Relaxed crystal structures

Ba2Pb (Pnma), relaxed in r2SCAN+rVV10:
{"group": "Pnma", "cell": {"a": 8.677, "b": 5.719, "c": 10.642}, "sites": [["Ba", "4c", 0.0178, 0.25, 0.1827], ["Ba", "4c", 0.1592, 0.25, 0.5808], ["Pb", "4c", 0.2479, 0.25, 0.9002]]}

LiBa2AgAs2 (P-6m2), relaxed in r2SCAN+rVV10:
{"group": "P-6m2", "cell": {"a": 4.608, "c": 8.851}, "sites": [["Ba", "2g", 0, 0, 0.2506], ["Ag", "1c", "1/3", "2/3", 0], ["As", "1e", "2/3", "1/3", 0], ["Li", "1f", "2/3", "1/3", 0.5], ["As", "1d", "1/3", "2/3", 0.5]]}

NaLiBa2Sb2 (Pmma), relaxed in r2SCAN+rVV10:
{"group": "Pmma", "cell": {"a": 8.886, "b": 5.082, "c": 8.813}, "sites": [["Ba", "2a", 0, 0, 0], ["Ba", "2d", 0, 0.5, 0.5], ["Na", "2e", 0.25, 0, 0.3331], ["Sb", "2e", 0.25, 0, 0.6754], ["Li", "2f", 0.25, 0.5, 0.8345], ["Sb", "2f", 0.25, 0.5, 0.1559]]}

LiBaSb (P-6m2), relaxed in r2SCAN+rVV10:
{"group": "P-6m2", "cell": {"a": 4.87, "c": 13.877}, "sites": [["Ba", "1a", 0, 0, 0], ["Ba", "2g", 0, 0, 0.3351], ["Sb", "2h", "1/3", "2/3", 0.1699], ["Li", "2i", "2/3", "1/3", 0.1737], ["Li", "1d", "1/3", "2/3", 0.5], ["Sb", "1f", "2/3", "1/3", 0.5]]}

Li2Ba3CuAs3 (P3m1), relaxed in r2SCAN:
{"group": "P3m1", "cell": {"a": 4.493, "c": 13.604}, "sites": [["Ba", "1a", 0, 0, 0.002], ["Ba", "1a", 0, 0, 0.3349], ["Ba", "1a", 0, 0, 0.6673], ["As", "1b", "1/3", "2/3", 0.171], ["Cu", "1c", "2/3", "1/3", 0.169], ["Li", "1b", "1/3", "2/3", 0.5017], ["As", "1c", "2/3", "1/3", 0.5021], ["As", "1b", "1/3", "2/3", 0.8337], ["Li", "1c", "2/3", "1/3", 0.8319]]}

LiBa2CuAs2 (Pmma), relaxed in r2SCAN:
{"group": "Pmma", "cell": {"a": 9.067, "b": 4.463, "c": 7.741}, "sites": [["Ba", "2a", 0, 0, 0], ["Ba", "2d", 0, 0.5, 0.5], ["Cu", "2e", 0.25, 0, 0.334], ["As", "2e", 0.25, 0, 0.6605], ["Li", "2f", 0.25, 0.5, 0.8289], ["As", "2f", 0.25, 0.5, 0.1718]]}

LiBa2CuAs2 (P-6m2), relaxed in r2SCAN:
{"group": "P-6m2", "cell": {"a": 4.436, "c": 18.316}, "sites": [["Ba", "1a", 0, 0, 0], ["Ba", "2g", 0, 0, 0.2491], ["Ba", "1b", 0, 0, 0.5], ["As", "2h", "1/3", "2/3", 0.1257], ["Cu", "2i", "2/3", "1/3", 0.1248], ["Li", "2h", "1/3", "2/3", 0.373], ["As", "2i", "2/3", "1/3", 0.374]]}

NaLiBa2Sb2 (Pmn21), relaxed in r2SCAN:
{"group": "Pmn2_1", "cell": {"a": 5.114, "b": 8.522, "c": 9.102}, "sites": [["Ba", "2a", 0, 0.2438, 0.975], ["Ba", "2a", 0, 0.7394, 0.068], ["Na", "2a", 0, 0.0964, 0.3473], ["Sb", "2a", 0, -0.029, 0.6734], ["Li", "2a", 0, 0.6008, 0.7018], ["Sb", "2a", 0, 0.4769, 0.3665]]}

Li2Ba3CuAs3 (P-6m2), relaxed in r2SCAN+rVV10:
{"group": "P-6m2", "cell": {"a": 4.465, "c": 13.548}, "sites": [["Ba", "1a", 0, 0, 0], ["Ba", "2g", 0, 0, 0.3352], ["As", "2h", "1/3", "2/3", 0.1686], ["Li", "2i", "2/3", "1/3", 0.1702], ["Cu", "1d", "1/3", "2/3", 0.5], ["As", "1f", "2/3", "1/3", 0.5]]}

BaCuAs (P63/mmc), relaxed in r2SCANh:
{"group": "P6_3/mmc", "cell": {"a": 4.351, "c": 9.193}, "sites": [["Ba", "2a", 0, 0, 0], ["Cu", "2c", "1/3", "2/3", 0.25], ["As", "2d", "1/3", "2/3", 0.75]]}
